Relaxed structures from a DFT study of N on O's site in amorphous InGaZnO4 of low density (5.24 g/cm³)

They can include metastable forms and reference structures, such as a clean host or a free molecule. Learned potentials proposed many of the starting structures, and made any amorphous part.

A periodic cell (Ga24In24NO95Zn24, charge +1), relaxed in r2SCAN:
168
Lattice="13.1051 0 0 0 13.1051 0 0 0 13.1051" pbc="T T T"
Ga 9.641 7.572 0.136
Zn 4.795 2.065 0.173
Zn 10.741 4.481 0.229
O 1.43 5.399 0.204
O 0.215 10.391 0.199
O 11.362 8.164 0.284
Zn 7.413 9.962 0.402
O 5.307 4.051 0.51
O 9.373 5.799 0.544
O 5.544 9.348 0.548
Ga 4.595 11.016 0.544
In 2.597 7.098 0.592
Zn 12.359 12.007 0.59
O 3.118 1.212 0.708
O 2.778 11.27 0.822
O 10.704 12.988 0.882
O 7.869 11.745 1.054
O 8.649 8.711 1.176
O 6.677 6.396 1.358
O 6.089 1.83 1.551
Ga 0.739 4.504 1.665
O 12.217 5.549 1.715
In 1.481 0.714 1.781
O 0.629 2.674 1.835
In 12.546 7.643 1.938
Zn 5.584 7.905 1.893
Ga 9.313 12.44 1.913
O 10.399 3.416 1.981
Ga 8.213 5.651 1.961
O 1.362 8.266 1.955
Zn 1.41 10.327 1.981
In 6.339 12.998 2.114
Ga 5.944 3.537 2.17
O 3.829 7.022 2.271
Zn 12.001 2.321 2.436
O 0.188 12.109 2.418
Zn 9.803 9.248 2.54
O 4.964 11.431 2.453
O 8.269 0.581 2.815
O 7.66 4.022 2.797
O 1.519 5.199 3.214
O 10.032 11.245 3.22
In 9.12 2.313 3.254
In 11.005 4.981 3.369
Zn 3.496 5.394 3.428
O 9.259 6.202 3.382
O 11.358 8.542 3.352
O 4.666 3.846 3.451
O 11.043 1.153 3.627
O 2.472 10.238 3.634
O 2.256 0.539 3.683
O 5.561 8.547 3.796
In 3.26 8.367 3.861
In 11.897 12.337 3.891
Zn 5.778 10.397 3.985
In 3.568 12.075 3.967
O 5.242 0.546 4.098
O 7.231 11.59 4.124
O 12.384 3.544 4.16
O 8.71 8.93 4.353
Ga 8.79 10.78 4.583
Ga 0.706 4.555 4.75
Zn 8.221 5.146 4.756
O 9.564 3.665 4.852
O 11.862 6.155 4.907
In 4.636 2.396 4.967
O 3.37 6.646 4.977
Zn 7.023 8.002 4.966
In 10.387 7.699 5.052
Ga 1.702 1.443 5.179
O 2.068 3.261 5.195
In 6.946 0.218 5.349
Zn 11.636 2.076 5.358
O 6.717 6.097 5.404
O 4.437 10.875 5.457
O 0.043 0.892 5.666
O 8.884 0.832 5.751
O 11.588 11.859 5.807
O 6.57 2.3 5.993
Zn 4.822 5.956 5.973
O 3.242 1.024 6.131
N 10.272 3.248 6.145
O 9.412 6.145 6.204
O 4.344 4.017 6.382
O 8.863 11.068 6.363
O 0.462 4.743 6.596
In 11.287 5.078 6.643
Zn 9.949 12.633 6.678
Ga 2.51 4.012 6.926
O 10.519 8.76 6.933
O 7.393 8.411 6.953
In 8.517 2.448 7.122
O 6.163 12.487 7.095
Ga 12.769 12.683 7.1
Ga 4.694 11.371 7.168
In 7.693 6.266 7.408
Ga 8.844 9.52 7.353
Zn 5.729 3.368 7.546
O 5.456 6.558 7.821
O 0.134 11.007 7.817
Ga 2.772 0.873 7.918
O 2.658 5.58 7.858
O 11.192 0.184 8.025
O 7.469 4.183 8.008
In 12.234 9.28 8.031
Zn 0.668 5.943 8.192
Zn 5.657 8.4 8.194
O 1.027 0.287 8.257
O 2.327 2.703 8.281
O 0.583 7.854 8.27
O 3.623 12.372 8.342
O 5.113 10.154 8.484
Ga 6.209 0.367 8.613
O 7.907 1.047 8.613
O 5.012 1.789 8.608
O 11.517 5.692 8.575
O 12.325 2.867 8.941
Ga 4.058 5.933 8.957
O 8.434 10.187 8.994
Ga 11.275 1.416 9.331
O 8.592 6.544 9.311
Zn 1.159 11.697 9.317
O 9.77 2.598 9.54
Ga 0.968 3.122 9.463
O 5.007 4.485 9.618
Zn 11.018 4.129 9.743
O 3.554 7.487 9.802
O 11.114 9.007 9.844
Zn 6.639 10.44 9.753
Zn 7.122 4.61 9.943
O 0.961 4.906 9.929
In 10.69 6.968 10.014
In 1.553 8.019 10.123
Ga 5.086 2.743 10.217
O 6.296 8.424 10.247
Zn 4.147 11.775 10.157
O 6.057 12.436 10.16
Ga 8.303 1.739 10.295
O 0.797 10.016 10.441
O 6.906 2.827 10.731
Ga 7.63 7.281 10.703
In 9.438 10.089 10.746
O 2.311 12.294 10.817
O 1.079 2.2 11.036
O 11.449 0.928 11.096
O 12.927 7.343 11.156
O 10.949 5.311 11.289
O 4.204 1.87 11.459
O 6.999 5.771 11.511
O 9.149 8.023 11.501
In 4.555 8.446 11.499
O 8.444 0.395 11.556
O 4.217 10.5 11.614
O 7.568 10.656 11.617
In 0.014 5.316 11.723
In 12.272 9.337 11.804
In 2.422 0.903 11.921
O 10.848 10.999 11.87
Ga 6.968 12.407 11.911
Ga 12.696 1.848 12.105
O 2.402 8.465 12.124
In 2.021 10.59 12.119
Zn 10.229 12.867 12.088
O 4.433 6.725 12.618
O 12.282 3.524 12.689
Ga 5.833 5.634 12.948
O 0.397 0.461 13.042
O 5.579 12.544 13.096

A periodic cell (Ga24In24NO95Zn24, charge +1), relaxed in HSE06:
168
Lattice="13.1051 0 0 0 13.1051 0 0 0 13.1051" pbc="T T T"
Ga 9.629 7.578 0.128
Zn 4.752 2.103 0.179
Zn 10.738 4.49 0.205
O 1.44 5.411 0.229
O 0.22 10.414 0.172
O 11.341 8.179 0.276
Zn 7.419 9.977 0.403
O 5.271 4.067 0.525
O 9.364 5.807 0.528
Ga 4.609 11.017 0.533
In 2.58 7.127 0.599
O 5.553 9.366 0.556
Zn 12.389 12.03 0.604
O 3.107 1.188 0.698
O 2.798 11.236 0.806
O 10.693 12.945 0.874
O 7.863 11.743 1.092
O 8.649 8.713 1.171
O 6.663 6.386 1.365
O 6.05 1.84 1.555
Ga 0.749 4.536 1.698
O 12.222 5.566 1.723
In 1.478 0.76 1.792
O 0.633 2.706 1.844
Ga 8.206 5.641 1.94
In 12.519 7.656 1.92
Zn 5.569 7.908 1.882
O 1.315 8.278 1.905
Ga 9.309 12.441 1.928
O 10.398 3.441 1.965
Zn 1.431 10.316 1.969
In 6.346 13.017 2.085
Ga 5.925 3.545 2.172
O 3.798 7.064 2.288
Zn 11.999 2.359 2.438
O 4.969 11.471 2.446
O 0.201 12.145 2.433
Zn 9.787 9.247 2.55
O 8.269 0.607 2.799
O 7.652 4.013 2.762
In 9.119 2.339 3.206
O 10.036 11.253 3.232
O 1.507 5.204 3.261
O 11.344 8.527 3.345
In 10.999 5.003 3.355
Zn 3.478 5.422 3.445
O 9.247 6.19 3.357
O 4.659 3.854 3.465
O 11.038 1.166 3.603
O 2.5 10.234 3.628
O 2.272 0.563 3.683
O 5.582 8.575 3.793
In 3.323 8.398 3.901
In 3.569 12.088 3.947
In 11.891 12.362 3.877
Zn 5.785 10.433 3.965
O 5.26 0.549 4.105
O 7.26 11.59 4.146
O 12.364 3.567 4.152
O 8.726 8.931 4.368
Ga 8.811 10.778 4.6
Zn 8.232 5.159 4.745
O 9.546 3.652 4.835
Ga 0.667 4.576 4.791
O 11.826 6.157 4.901
In 4.678 2.387 4.956
O 3.404 6.682 4.994
Zn 7.034 7.995 4.962
In 10.399 7.707 5.059
Ga 1.699 1.459 5.179
In 6.96 0.214 5.34
Zn 11.628 2.085 5.342
O 2.017 3.286 5.253
O 6.721 6.093 5.404
O 4.438 10.911 5.442
O 0.045 0.904 5.663
O 8.885 0.802 5.777
O 11.594 11.88 5.781
O 6.593 2.291 5.978
Zn 4.832 5.939 5.982
O 3.241 1.067 6.128
N 10.235 3.259 6.104
O 9.397 6.156 6.194
O 4.375 3.986 6.374
O 8.896 11.035 6.379
O 0.351 4.77 6.609
In 11.252 5.074 6.637
Zn 9.953 12.614 6.704
Ga 2.575 3.947 6.947
O 10.533 8.737 6.942
O 7.401 8.388 6.956
In 8.521 2.433 7.101
O 6.187 12.494 7.088
Ga 12.757 12.666 7.088
Ga 4.72 11.379 7.155
In 7.687 6.248 7.397
Ga 8.854 9.489 7.355
Zn 5.76 3.343 7.546
O 2.661 5.523 7.847
O 5.449 6.549 7.825
O 0.065 10.984 7.837
Ga 2.756 0.843 7.9
O 11.201 0.189 8.029
O 7.486 4.175 7.998
In 12.235 9.233 8.058
O 1.037 0.231 8.222
Zn 0.675 5.925 8.177
Zn 5.674 8.394 8.187
O 2.329 2.666 8.301
O 0.59 7.832 8.297
O 3.659 12.386 8.327
O 5.13 10.153 8.454
Ga 6.235 0.367 8.605
O 7.922 1.07 8.618
O 5.058 1.794 8.62
O 11.438 5.678 8.572
O 12.342 2.845 8.97
Ga 4.053 5.916 8.952
O 8.443 10.135 8.999
Ga 11.281 1.404 9.347
O 8.53 6.518 9.323
Zn 1.118 11.672 9.325
Ga 0.977 3.121 9.48
O 9.795 2.588 9.591
O 5.003 4.477 9.621
Zn 6.647 10.432 9.749
Zn 11.046 4.119 9.758
O 3.537 7.449 9.814
Zn 7.117 4.611 9.941
O 0.946 4.901 9.934
O 11.115 8.934 9.859
In 10.608 6.932 9.998
In 1.557 8.01 10.142
Zn 4.147 11.775 10.143
O 6.071 12.425 10.141
Ga 5.099 2.738 10.224
Ga 8.312 1.748 10.305
O 6.271 8.427 10.251
O 0.804 10.001 10.444
O 6.916 2.833 10.741
Ga 7.587 7.279 10.715
In 9.443 10.055 10.74
O 2.307 12.29 10.813
O 1.095 2.189 11.041
O 11.475 0.905 11.104
O 13.003 7.353 11.234
O 10.973 5.335 11.291
O 4.191 1.883 11.456
O 6.96 5.775 11.519
O 9.114 8.008 11.495
In 4.537 8.445 11.49
O 8.445 0.394 11.552
O 4.226 10.496 11.592
O 7.593 10.661 11.613
In 0.033 5.329 11.736
In 12.281 9.327 11.808
O 10.858 10.981 11.808
In 2.424 0.891 11.916
Ga 6.972 12.402 11.882
Ga 12.706 1.855 12.099
O 2.428 8.482 12.125
In 2.03 10.588 12.11
Zn 10.236 12.844 12.078
O 12.281 3.532 12.657
O 4.431 6.762 12.654
Ga 5.808 5.641 12.959
O 0.404 0.493 13.064
O 5.602 12.531 13.08

A periodic cell (Ga24In24NO95Zn24, net moment 1 μB), relaxed in r2SCAN:
168
Lattice="13.1051 0 0 0 13.1051 0 0 0 13.1051" pbc="T T T"
Zn 5.026 1.804 0.142
Zn 10.715 4.537 0.149
Ga 9.705 7.65 0.137
O 5.709 12.634 0.058
O 0.263 10.469 0.235
O 5.19 4.047 0.31
O 1.333 5.448 0.276
O 11.439 8.177 0.33
O 9.352 5.894 0.529
Zn 7.552 10.112 0.529
In 2.545 7.126 0.6
O 5.653 9.455 0.566
Ga 4.673 11.068 0.569
Zn 12.434 12.08 0.7
O 3.232 1.298 0.753
O 2.861 11.309 0.861
O 10.797 13.081 0.954
O 6.624 6.617 1.147
O 8.734 8.757 1.235
O 8.108 11.846 1.264
O 6.374 1.967 1.579
Ga 0.568 4.413 1.629
O 10.263 3.272 1.67
O 12.056 5.453 1.746
In 1.557 0.775 1.818
O 0.457 2.584 1.853
Ga 8.118 5.947 1.895
Zn 5.508 7.999 1.86
Ga 5.654 3.672 2.024
In 12.53 7.501 2.025
O 1.308 8.263 1.969
Zn 1.417 10.329 1.999
Ga 9.551 12.624 2.244
In 6.506 12.989 2.184
O 3.794 7.013 2.275
Zn 11.779 2.109 2.388
In 8.473 2.612 2.5
O 7.316 4.358 2.531
O 5.083 11.449 2.47
O 0.315 12.119 2.499
Zn 9.902 9.32 2.592
O 8.301 0.681 3.07
O 1.336 5.083 3.219
In 10.774 4.757 3.339
O 4.452 3.795 3.373
O 9.166 6.219 3.383
O 11.381 8.459 3.423
O 10.15 11.2 3.358
O 10.972 0.804 3.539
Zn 3.276 5.38 3.456
O 2.487 0.626 3.642
O 2.534 10.234 3.619
O 5.577 8.559 3.797
In 3.307 8.369 3.885
In 3.645 12.058 3.928
Zn 5.882 10.401 4.038
O 5.375 0.571 4.063
O 12.135 3.327 4.13
In 12.164 12.296 4.139
O 7.337 11.578 4.213
O 9.247 3.457 4.318
O 8.728 8.897 4.408
Ga 0.464 4.347 4.709
Zn 8.14 4.985 4.723
Ga 8.891 10.74 4.688
In 4.64 2.356 4.925
O 11.769 5.939 4.85
Zn 7.047 7.941 4.945
Zn 10.56 1.977 5.045
O 3.354 6.64 4.979
In 10.338 7.536 5.024
Ga 1.738 1.326 5.18
O 1.919 3.158 5.185
In 7.107 0.296 5.313
O 6.698 6.045 5.398
O 4.495 10.897 5.453
O 0.247 0.415 5.554
O 9.017 0.789 5.964
O 6.612 2.336 5.994
Zn 4.799 5.927 5.978
O 11.568 11.692 5.98
O 3.309 1.026 6.144
O 9.374 5.956 6.184
O 4.278 3.981 6.314
O 8.882 11.003 6.475
O 0.459 4.718 6.568
N 10.488 3.02 6.699
In 11.278 4.947 6.663
Ga 2.41 4.008 6.859
O 10.506 8.617 6.947
Zn 9.998 12.526 6.899
O 7.384 8.35 6.955
O 6.23 12.568 7.061
In 8.512 2.505 7.212
Ga 4.786 11.418 7.154
Ga 12.831 12.611 7.16
In 7.69 6.23 7.404
Ga 8.854 9.417 7.393
Zn 5.673 3.356 7.496
O 2.645 5.574 7.809
O 5.426 6.53 7.838
O 0.272 10.947 7.848
Ga 2.81 0.893 7.93
In 12.22 9.304 7.96
O 7.372 4.198 8.071
O 11.284 0.065 8.211
Zn 0.651 5.957 8.161
Zn 5.651 8.381 8.196
O 1.082 0.287 8.308
O 2.334 2.722 8.269
O 0.568 7.87 8.262
O 5.18 10.166 8.444
O 3.735 12.425 8.354
Ga 6.222 0.402 8.609
O 5.025 1.831 8.623
O 11.553 5.7 8.572
O 7.902 1.113 8.7
Ga 3.998 5.93 8.961
O 8.439 10.097 9.037
O 12.376 2.855 9.083
O 8.636 6.637 9.275
Ga 11.318 1.4 9.423
Zn 1.177 11.715 9.382
Ga 1.028 3.15 9.505
O 9.828 2.594 9.706
Zn 11.041 4.147 9.749
O 4.902 4.504 9.739
O 3.535 7.526 9.774
O 11.161 9.063 9.831
Zn 6.659 10.432 9.778
O 1.018 4.951 9.927
Zn 7.022 4.638 9.959
In 10.736 7.016 9.979
In 1.539 8.081 10.105
Zn 4.177 11.832 10.174
O 6.113 12.433 10.152
Ga 5.081 2.75 10.255
O 6.297 8.449 10.263
Ga 8.314 1.802 10.376
O 0.822 10.068 10.505
Ga 7.676 7.333 10.688
O 6.894 2.869 10.802
In 9.489 10.13 10.759
O 2.36 12.332 10.852
O 1.189 2.273 11.105
O 11.531 0.924 11.199
O 12.937 7.389 11.153
O 10.963 5.357 11.291
O 4.373 1.641 11.435
O 6.981 5.828 11.461
O 9.188 8.072 11.503
In 4.543 8.482 11.483
O 8.48 0.457 11.631
O 4.281 10.554 11.634
In 0.035 5.359 11.701
O 7.633 10.712 11.685
In 12.31 9.383 11.861
O 10.864 11.018 11.93
Ga 7.013 12.45 11.869
In 2.488 0.937 11.976
O 2.409 8.522 12.136
Ga 12.778 1.891 12.156
In 2.066 10.646 12.164
Zn 10.261 12.896 12.201
O 4.356 6.758 12.58
O 12.362 3.588 12.698
Ga 5.773 5.675 12.86
O 0.519 0.484 13.064

A periodic cell (Ga24In24NO95Zn24, net moment 1 μB), relaxed in HSE06:
168
Lattice="13.1051 0 0 0 13.1051 0 0 0 13.1051" pbc="T T T"
O 5.706 12.619 0.044
Zn 4.984 1.85 0.147
Zn 10.724 4.538 0.148
Ga 9.691 7.653 0.126
O 0.264 10.48 0.202
O 5.165 4.063 0.344
O 1.35 5.452 0.285
O 11.416 8.19 0.311
O 9.354 5.898 0.52
Zn 7.538 10.096 0.513
In 2.531 7.15 0.604
O 5.647 9.463 0.58
Ga 4.677 11.069 0.562
O 3.211 1.269 0.742
Zn 12.455 12.09 0.706
O 2.869 11.268 0.849
O 10.773 13.011 0.931
O 6.613 6.593 1.18
O 8.728 8.752 1.226
O 8.056 11.829 1.257
O 6.341 1.964 1.572
O 10.284 3.301 1.683
Ga 0.599 4.455 1.663
In 1.545 0.813 1.822
O 12.078 5.475 1.761
O 0.477 2.627 1.858
Ga 8.127 5.927 1.884
Zn 5.501 7.998 1.858
O 1.263 8.274 1.914
Ga 5.669 3.666 2.041
In 12.501 7.53 1.997
Zn 1.428 10.32 1.988
Ga 9.512 12.58 2.191
In 6.49 13.017 2.168
O 3.765 7.065 2.29
Zn 11.805 2.173 2.426
In 8.518 2.615 2.511
O 7.344 4.329 2.503
O 5.074 11.485 2.471
O 0.327 12.136 2.499
Zn 9.875 9.311 2.605
O 8.315 0.685 3.002
In 10.788 4.792 3.347
O 1.363 5.093 3.254
O 10.131 11.206 3.34
O 4.482 3.815 3.399
O 9.167 6.22 3.369
O 11.363 8.445 3.413
O 11.004 0.846 3.54
Zn 3.299 5.415 3.467
O 2.488 0.623 3.633
O 2.545 10.222 3.624
O 5.596 8.59 3.802
In 3.361 8.397 3.926
In 3.628 12.055 3.913
Zn 5.883 10.442 4.024
O 5.39 0.593 4.068
O 12.144 3.376 4.139
In 12.166 12.336 4.117
O 7.352 11.597 4.226
O 9.262 3.477 4.31
O 8.74 8.909 4.426
Ga 0.483 4.354 4.729
Zn 8.166 5.01 4.723
Ga 8.902 10.755 4.691
In 4.66 2.363 4.932
O 11.75 5.964 4.874
Zn 7.055 7.943 4.948
Zn 10.545 1.988 5.046
O 3.391 6.673 4.994
In 10.348 7.555 5.038
Ga 1.751 1.318 5.176
O 1.908 3.149 5.21
In 7.09 0.293 5.325
O 6.705 6.047 5.401
O 4.49 10.932 5.445
O 0.276 0.391 5.547
O 11.55 11.729 5.934
O 8.994 0.8 5.954
O 6.61 2.331 6.005
Zn 4.808 5.914 5.995
O 3.314 1.034 6.143
O 9.371 5.977 6.188
O 4.28 3.967 6.32
O 8.892 10.998 6.477
O 0.448 4.72 6.576
N 10.451 3.049 6.701
In 11.272 4.956 6.661
Ga 2.42 3.978 6.875
O 10.516 8.623 6.95
Zn 9.989 12.54 6.886
O 7.396 8.339 6.96
O 6.234 12.57 7.07
Ga 12.812 12.588 7.139
In 8.493 2.5 7.209
Ga 4.788 11.427 7.152
In 7.686 6.221 7.398
Ga 8.859 9.415 7.385
Zn 5.673 3.349 7.512
O 2.653 5.538 7.823
O 5.427 6.528 7.845
Ga 2.782 0.862 7.913
O 0.203 10.924 7.852
In 12.225 9.249 7.991
O 7.377 4.198 8.066
O 11.28 0.077 8.191
Zn 0.663 5.942 8.165
Zn 5.671 8.382 8.192
O 1.073 0.24 8.286
O 2.322 2.689 8.271
O 0.589 7.853 8.282
O 3.736 12.427 8.349
O 5.188 10.167 8.424
Ga 6.238 0.4 8.616
O 5.056 1.828 8.64
O 11.523 5.695 8.566
O 7.913 1.12 8.703
Ga 4.006 5.92 8.964
O 8.445 10.072 9.033
O 12.383 2.837 9.085
O 8.59 6.607 9.289
Ga 11.32 1.39 9.42
Zn 1.145 11.692 9.379
Ga 1.029 3.139 9.512
O 9.843 2.583 9.737
O 4.907 4.492 9.733
Zn 11.066 4.134 9.758
O 3.528 7.496 9.793
O 11.156 8.986 9.841
Zn 6.662 10.431 9.773
O 1.001 4.931 9.934
Zn 7.021 4.632 9.966
In 10.667 6.976 9.964
In 1.55 8.071 10.12
O 6.117 12.429 10.149
Zn 4.174 11.834 10.172
Ga 5.093 2.743 10.261
O 6.279 8.449 10.265
Ga 8.323 1.796 10.383
O 0.831 10.049 10.498
Ga 7.638 7.324 10.697
In 9.486 10.089 10.747
O 6.905 2.864 10.806
O 2.352 12.322 10.857
O 1.192 2.252 11.099
O 11.55 0.903 11.187
O 13.007 7.391 11.213
O 10.981 5.374 11.282
O 4.344 1.672 11.442
O 6.948 5.828 11.475
O 9.152 8.056 11.499
In 4.53 8.478 11.477
O 8.48 0.442 11.624
O 4.285 10.543 11.618
In 0.05 5.365 11.71
O 7.646 10.706 11.671
In 12.32 9.369 11.853
O 10.876 10.993 11.855
Ga 7.017 12.437 11.87
In 2.479 0.922 11.972
Ga 12.777 1.894 12.14
O 2.431 8.53 12.135
In 2.071 10.635 12.155
Zn 10.276 12.867 12.168
O 4.361 6.788 12.618
O 12.351 3.59 12.654
Ga 5.755 5.679 12.883
O 0.511 0.514 13.083

A periodic cell (Ga24In24NO95Zn24, charge -1), relaxed in r2SCAN:
168
Lattice="13.1051 0 0 0 13.1051 0 0 0 13.1051" pbc="T T T"
O 5.696 12.657 0.026
Zn 4.986 1.784 0.106
Ga 9.664 7.684 0.139
O 0.249 10.391 0.226
O 5.155 4.041 0.287
Zn 10.776 4.678 0.297
O 1.384 5.549 0.318
O 11.406 8.192 0.305
O 9.322 5.926 0.526
O 5.582 9.447 0.535
Zn 7.497 10.091 0.505
Ga 4.63 11.111 0.545
In 2.559 7.2 0.606
Zn 12.352 11.974 0.64
O 3.187 1.303 0.705
O 2.806 11.408 0.887
O 10.757 12.971 0.986
O 6.608 6.614 1.136
O 8.02 11.819 1.238
O 8.686 8.765 1.253
O 6.324 1.956 1.549
Ga 0.49 4.406 1.517
O 0.362 2.409 1.555
In 1.589 0.527 1.736
O 10.281 3.315 1.716
O 12.029 5.529 1.865
Ga 8.095 5.938 1.9
Zn 5.497 7.988 1.86
Ga 5.631 3.654 1.997
In 12.502 7.561 2.019
O 1.299 8.276 2.025
Zn 1.379 10.311 2.022
Ga 9.463 12.554 2.207
In 6.451 13.004 2.155
O 3.786 7.021 2.283
Zn 11.757 2.07 2.415
O 5.059 11.437 2.444
In 8.49 2.612 2.514
O 7.3 4.335 2.488
O 0.245 12.018 2.478
Zn 9.824 9.262 2.66
O 8.261 0.671 3.011
O 1.328 4.899 3.152
O 4.431 3.793 3.348
In 10.756 4.756 3.42
Zn 3.229 5.362 3.403
O 9.123 6.218 3.4
O 10.084 11.174 3.35
O 11.334 8.43 3.46
O 2.437 0.561 3.605
O 10.923 0.821 3.569
O 2.538 10.231 3.619
O 5.56 8.555 3.788
In 3.284 8.36 3.893
O 5.313 0.555 4.038
Zn 5.878 10.391 4.013
In 3.65 12.041 3.953
O 12.158 3.279 4.076
In 12.079 12.274 4.095
O 7.316 11.576 4.194
O 9.192 3.463 4.338
O 8.699 8.894 4.452
Ga 0.482 4.267 4.704
Zn 8.088 5.003 4.726
Ga 8.866 10.746 4.721
In 4.545 2.349 4.892
O 11.714 5.88 4.95
O 3.288 6.609 4.948
Zn 7.008 7.947 4.976
Zn 10.572 2.018 5.082
In 10.318 7.503 5.092
Ga 1.692 1.236 5.16
O 1.913 3.059 5.188
In 7.056 0.297 5.28
O 6.622 6.05 5.384
O 0.198 0.334 5.516
O 4.49 10.85 5.457
O 8.962 0.814 5.892
O 6.538 2.35 5.91
O 11.453 11.673 5.918
Zn 4.71 5.908 5.996
O 3.273 0.955 6.122
O 9.308 5.92 6.223
O 4.205 3.949 6.306
O 8.79 11.033 6.502
O 0.509 4.672 6.552
N 10.544 2.936 6.837
In 11.229 4.908 6.796
Ga 2.349 3.965 6.9
O 10.46 8.651 6.937
Zn 9.928 12.559 6.874
In 8.444 2.592 7.034
O 7.347 8.357 6.986
O 6.192 12.563 7.019
Ga 12.721 12.544 7.126
Ga 4.772 11.397 7.153
In 7.605 6.239 7.398
Ga 8.82 9.433 7.4
Zn 5.62 3.341 7.462
O 2.677 5.565 7.797
O 5.391 6.521 7.836
Ga 2.761 0.853 7.911
O 7.306 4.194 8.009
In 12.206 9.08 8.042
O 13.088 10.912 7.954
O 11.246 0.226 8.09
Zn 0.706 6.044 8.128
O 1.058 0.187 8.208
O 0.838 7.992 8.218
O 2.265 2.673 8.329
O 11.765 6.215 8.285
Zn 5.541 8.356 8.28
O 3.745 12.428 8.347
Ga 11.117 2.024 8.383
O 5.178 10.171 8.461
Ga 6.202 0.407 8.561
O 7.873 1.135 8.555
O 4.998 1.829 8.591
Ga 3.987 5.908 9.002
O 8.473 10.096 9.062
O 12.353 3.005 9.29
O 8.569 6.534 9.306
Zn 1.074 11.695 9.358
O 9.745 2.64 9.625
Ga 1.019 3.191 9.629
O 4.905 4.499 9.763
O 3.638 7.553 9.795
Zn 6.687 10.447 9.753
Zn 7.078 4.599 9.944
O 1.145 5.015 9.925
In 10.653 6.794 9.914
O 11.132 8.889 9.914
In 1.659 8.144 10.119
O 6.133 12.445 10.121
Ga 5.091 2.737 10.229
Zn 4.176 11.894 10.18
Ga 8.313 1.73 10.252
O 6.302 8.469 10.283
O 0.842 10.089 10.511
O 6.905 2.817 10.742
Ga 7.647 7.319 10.712
Zn 11.065 3.369 10.827
In 9.525 10.145 10.786
O 2.329 12.368 10.789
O 0.001 7.447 11.197
O 1.15 2.45 11.326
O 11.046 5.277 11.297
O 4.353 1.621 11.388
O 8.496 0.425 11.547
O 6.966 5.797 11.459
O 9.126 8.084 11.523
In 4.603 8.559 11.569
In 0.156 5.456 11.672
O 4.268 10.646 11.666
O 7.63 10.701 11.68
In 12.31 9.359 11.805
O 10.954 11.173 11.792
In 2.442 0.973 11.909
O 11.264 1.73 11.901
Ga 7.029 12.449 11.857
Zn 10.349 0.04 12.179
O 2.491 8.626 12.173
In 2.029 10.731 12.167
O 4.361 6.784 12.583
Ga 12.893 2.054 12.663
Ga 5.747 5.664 12.846
O 12.536 3.92 12.932
O 0.536 0.313 12.987
